Relaxed structures: Fm-3m K2Pt(110) on I-42d CuGaS2(110)

2 cells of K2Pt(110) on 2 of CuGaS2(110), with [001] along [1-10]; the film is strained by +0.1% and −1.3% in the plane and +0.7% along its normal. The learned potential PET-MAD placed the film on the substrate, for up to three pairs of terminations. DFT then relaxed up to 6 Å on each side of the interface, with the rest of the substrate held and the rest of the film rigid, and the same atoms of each slab alone.

The interface (24 Cu, 24 Ga, 36 K, 18 Pt and 48 S atoms), relaxed in r2SCAN+rVV10:
150
Lattice="4.3727 6.0972 0 -8.5019 6.0972 0 0 0 60.48" pbc="T T F"
S -3.189 2.337 7.858
S -5.254 8.434 7.858
S -7.486 5.406 8.182
S -1.048 5.406 8.182
Cu -1.369 3.237 8.711
Ga -5.573 6.471 8.703
Ga 0.864 6.471 8.703
Cu -3.434 9.334 8.711
Cu -6.149 8.968 9.879
Cu 0.289 8.968 9.879
S 0.088 2.283 10.09
S -4.242 5.25 10.057
S 2.195 5.25 10.057
Ga -2.126 6.092 10.055
Ga 4.312 6.092 10.055
S -1.976 8.38 10.09
S -3.174 2.287 11.924
Ga -1.013 3.061 11.934
S -7.455 5.346 11.941
S -1.018 5.346 11.941
Cu -5.294 6.093 11.919
Cu 1.143 6.093 11.919
S -5.239 8.384 11.924
Ga -3.078 9.158 11.934
Cu 0 0 13.81
S 0.029 2.285 13.811
Ga -4.251 3.049 13.81
Ga 2.186 3.049 13.81
S -4.22 5.337 13.808
S 2.218 5.337 13.808
Cu -2.065 6.097 13.81
S -2.035 8.382 13.811
S -3.187 2.288 15.687
Cu -1.032 3.049 15.686
S -1.003 5.334 15.684
Ga -5.283 6.097 15.686
Ga 1.154 6.097 15.686
S -5.252 8.385 15.687
Cu -3.097 9.146 15.686
S -3.067 11.431 15.684
Ga 0 0 17.561
S 0.031 2.288 17.56
Cu -4.251 3.049 17.561
Cu 2.186 3.049 17.561
S -4.221 5.334 17.563
S 2.216 5.334 17.563
Ga -2.065 6.097 17.561
S -2.033 8.385 17.56
Ga -1.032 3.049 19.437
S -7.438 5.337 19.439
S -1.001 5.337 19.439
Cu -5.283 6.097 19.437
Cu 1.154 6.097 19.437
S -5.254 8.382 19.435
S 1.183 8.382 19.435
Ga -3.097 9.146 19.437
Cu 0 0 21.313
S 0.029 2.285 21.315
Ga -4.251 3.049 21.313
Ga 2.186 3.049 21.313
S -4.22 5.337 21.311
S 2.218 5.337 21.311
Cu -2.065 6.097 21.313
S -2.035 8.382 21.315
S -3.187 2.288 23.19
Cu -1.032 3.049 23.189
S -1.003 5.334 23.187
Ga -5.283 6.097 23.189
Ga 1.154 6.097 23.189
S -5.252 8.385 23.19
Cu -3.097 9.146 23.189
S -3.067 11.431 23.187
S 2.239 5.308 25.035
Ga -2.073 6.106 25.043
S -2.02 8.39 25.028
Ga 0.013 0.019 25.054
S 0.005 2.299 25.075
Cu -4.242 3.067 25.094
S -4.226 5.357 25.093
Cu -6.328 9.111 25.101
Cu 1.171 6.177 26.827
S -7.339 5.337 26.893
S -0.962 5.331 26.899
Ga -3.165 9.141 26.862
S -3.226 2.335 27.014
Ga -1.04 3.026 26.994
S -5.309 8.38 27.022
Cu -5.119 6.07 27.124
Cu -0.297 0.22 28.236
Cu -2.534 6.171 28.219
S -2.215 8.341 28.733
S 2.098 5.556 28.774
S 0.129 2.345 28.862
Ga 2.335 3.323 28.929
Ga 0.013 8.994 28.984
S -4.279 5.182 29.073
K -0.308 4.893 30.569
K -2.408 10.811 30.723
K -1.644 1.214 31.232
Pt -0.278 8.044 31.158
Pt -5.484 9.774 31.188
K -3.763 7.238 31.276
Pt -5.161 5.823 33.935
Pt -0.924 2.746 33.974
K -4.066 2.922 34.023
K -1.841 5.793 34.001
K -6.33 8.743 34.001
K -3.998 11.79 34.001
K 0.182 4.258 36.602
K -4.069 7.307 36.602
Pt -0.842 7.318 36.604
K 2.383 7.325 36.603
Pt -5.093 10.367 36.604
K -1.868 10.374 36.603
Pt -0.903 2.745 39.272
Pt -5.154 5.794 39.272
K -1.929 5.801 39.271
K -6.18 8.85 39.271
K 0.243 8.831 39.271
K -4.008 11.88 39.271
K 0.182 4.258 41.939
K -4.069 7.307 41.939
Pt -0.842 7.318 41.941
K 2.383 7.325 41.94
Pt -5.093 10.367 41.941
K -1.868 10.374 41.94
Pt -0.903 2.745 44.609
Pt -5.154 5.794 44.609
K -1.929 5.801 44.608
K -6.18 8.85 44.608
K 0.243 8.831 44.608
K -4.008 11.88 44.608
K 0.182 4.258 47.276
K -4.069 7.307 47.276
Pt -0.842 7.318 47.278
K 2.383 7.325 47.276
Pt -5.093 10.367 47.278
K -1.868 10.374 47.276
K -1.93 5.8 49.911
K -6.181 8.848 49.911
K 0.238 8.831 49.916
K -4.013 11.88 49.916
Pt -0.908 2.744 50.004
Pt -5.159 5.793 50.004
Pt -0.846 7.308 52.438
Pt -5.097 10.357 52.438
K 0.232 4.321 52.612
K 2.337 7.254 52.609
K -4.019 7.37 52.612
K -1.914 10.302 52.609

The strained slab of Fm-3m K2Pt(110) alone (36 K and 18 Pt atoms), relaxed in r2SCAN+rVV10:
54
Lattice="4.3727 6.0972 0 -8.5019 6.0972 0 0 0 34.56" pbc="T T F"
K 0.258 4.335 6.603
K 2.354 7.242 6.629
K -3.986 7.397 6.622
K -1.893 10.303 6.605
Pt -0.815 7.321 6.778
Pt -5.069 10.361 6.776
Pt -0.869 2.752 9.222
Pt -5.133 5.79 9.225
K -1.912 5.801 9.319
K -6.157 8.847 9.321
K 0.283 8.851 9.317
K -3.974 11.886 9.319
K 0.208 4.261 11.947
K -4.043 7.309 11.947
Pt -0.816 7.321 11.949
K 2.408 7.328 11.947
Pt -5.067 10.369 11.949
K -1.843 10.377 11.947
Pt -0.877 2.747 14.617
Pt -5.128 5.796 14.617
K -1.903 5.804 14.616
K 0.269 8.834 14.615
K -6.154 8.852 14.616
K -3.982 11.882 14.615
K 0.208 4.261 17.284
K -4.043 7.309 17.284
Pt -0.816 7.321 17.285
K 2.408 7.328 17.284
Pt -5.067 10.369 17.285
K -1.843 10.377 17.284
Pt -0.877 2.747 19.954
Pt -5.128 5.796 19.954
K -1.903 5.804 19.953
K 0.269 8.834 19.952
K -6.154 8.852 19.953
K -3.982 11.882 19.952
K 0.208 4.261 22.621
K -4.043 7.309 22.621
Pt -0.816 7.321 22.622
K 2.408 7.328 22.621
Pt -5.067 10.369 22.622
K -1.843 10.377 22.621
Pt -0.882 2.747 25.349
Pt -5.133 5.795 25.349
K -1.905 5.803 25.256
K 0.263 8.834 25.26
K -6.156 8.851 25.256
K -3.988 11.883 25.26
Pt -0.821 7.311 27.783
Pt -5.072 10.36 27.783
K 0.257 4.324 27.957
K 2.363 7.256 27.954
K -3.994 7.373 27.957
K -1.888 10.305 27.954
